Relaxed crystal structures

TlCu2O2 (Pbcm), relaxed in r2SCAN:
{"group": "Pbcm", "cell": {"a": 3, "b": 16.415, "c": 6.176}, "sites": [["Tl", "4d", 0.123, 0.0618, 0.25], ["Cu", "4c", 0.5137, 0.25, 0], ["Cu", "4d", 0.0143, 0.3604, 0.25], ["O", "8e", 0.4863, 0.6398, 0.5413]]}

Na2NiO3 (C2/m), relaxed in r2SCAN:
{"group": "C2/m", "cell": {"a": 5.122, "b": 8.881, "c": 5.541, "beta": 108.51}, "sites": [["Na", "2a", 0, 0, 0], ["Na", "2d", 0, 0.5, 0.5], ["Na", "4g", 0, 0.3432, 0], ["Ni", "4h", 0, 0.1671, 0.5], ["O", "4i", 0.1926, 0, 0.6977], ["O", "8j", 0.2446, 0.1882, 0.3025]]}
